Relaxed surfaces of NTi2C2Ta (P-3m1)

Miller indices refer to the conventional cell with roughly a = 3.1 Å, c = 7.5 Å. A slab's termination, or an adsorbate's site, needn't be the most stable one. Unless it was free, the lattice is the bulk crystal's, which may come from another functional.

A (01-12) slab (10 C, 5 N, 5 Ta and 10 Ti atoms), relaxed in r2SCAN:
30
Lattice="3.0753 0 0 0 9.2167 0 0 0 23.6598" pbc="T T F"
C 1.538 1.481 7.447
C 1.538 4.643 7.388
N 1.538 7.705 7.535
Ta 0 3.049 7.564
Ti 0 6.173 7.583
Ti 0 9.214 7.648
N 0 0.008 9.647
C 0 3.027 9.643
C 0 6.189 9.619
Ti 1.538 1.536 9.693
Ta 1.538 4.608 9.663
Ti 1.538 7.679 9.693
N 1.538 1.539 11.83
Ti 0 3.062 11.788
Ta 0 6.148 11.83
C 1.538 7.732 11.808
Ti 0 0.016 11.872
C 1.538 4.563 11.852
C 0 0.052 14.017
Ti 1.538 1.543 13.967
N 0 3.071 14.013
Ti 1.538 4.616 13.967
C 0 6.106 14.041
Ta 1.538 7.687 13.996
Ti 0 3.081 16.012
Ta 0 0.03 16.096
N 1.538 4.59 16.124
Ti 0 6.122 16.077
C 1.538 1.597 16.213
C 1.538 7.652 16.271

A (01-13) slab (24 C, 12 N, 12 Ta and 24 Ti atoms), relaxed in r2SCAN:
72
Lattice="6.1506 0 0 -1.5376 10.9733 0 0 0 25.8533" pbc="T T F"
N 4.609 10.666 7.528
Ti -0.105 9.36 7.827
Ti 3.185 9.366 7.828
C 1.534 7.945 7.908
C 4.614 7.909 8.005
Ta 0.015 6.402 8.474
Ta 3.063 6.408 8.484
C 1.538 4.883 8.686
C 4.614 4.879 8.659
Ti -0.004 3.486 9.164
Ti 3.079 3.501 9.161
Ti 0.004 0.479 9.3
N 1.559 2.001 9.324
N 4.595 1.999 9.326
Ti 3.081 0.608 9.637
C 0.006 9.959 9.778
C 3.073 9.96 9.785
Ta 1.546 8.405 10.193
Ta 4.614 8.398 10.228
C 0.005 6.841 10.49
C 3.073 6.841 10.503
Ti 1.538 5.393 10.89
Ti 4.61 5.408 10.88
N 0 3.877 11.111
N 3.077 3.894 11.097
Ti 1.507 2.356 11.48
Ti 4.643 2.372 11.482
C -0.001 0.914 11.67
C 3.075 0.919 11.656
Ta -0.015 10.344 11.936
Ta 3.09 10.353 11.982
C 1.536 8.811 12.326
C 4.614 8.805 12.346
Ti 0.002 7.338 12.602
Ti 3.072 7.325 12.571
N 1.541 5.822 12.924
N 4.61 5.813 12.929
Ti -0.002 4.297 13.252
Ti 3.078 4.31 13.282
C 1.537 2.83 13.507
C 4.614 2.824 13.527
Ta 0.015 1.291 13.917
Ta 3.061 1.282 13.872
C 0.001 10.721 14.183
C 3.075 10.716 14.198
Ti 1.508 9.263 14.371
Ti 4.643 9.279 14.374
N 0 7.758 14.742
N 3.073 7.741 14.756
Ti 1.541 6.228 14.973
Ti 4.613 6.242 14.963
C -0.005 4.794 15.363
C 3.078 4.794 15.351
Ta 1.537 3.237 15.625
Ta 4.604 3.23 15.66
C -0.006 1.676 16.075
C 3.078 1.675 16.068
Ti 4.608 0.054 16.216
N 1.556 9.636 16.527
N 4.592 9.634 16.529
Ti 1.533 0.182 16.553
Ti 0.004 8.149 16.689
Ti 3.072 8.134 16.692
C 1.536 6.756 17.194
C 4.612 6.752 17.168
Ta -0.015 5.233 17.379
Ta 3.088 5.227 17.369
C 1.536 3.726 17.848
C 4.617 3.69 17.946
Ti 0.105 2.275 18.026
Ti 2.966 2.269 18.025
N 1.542 0.969 18.326
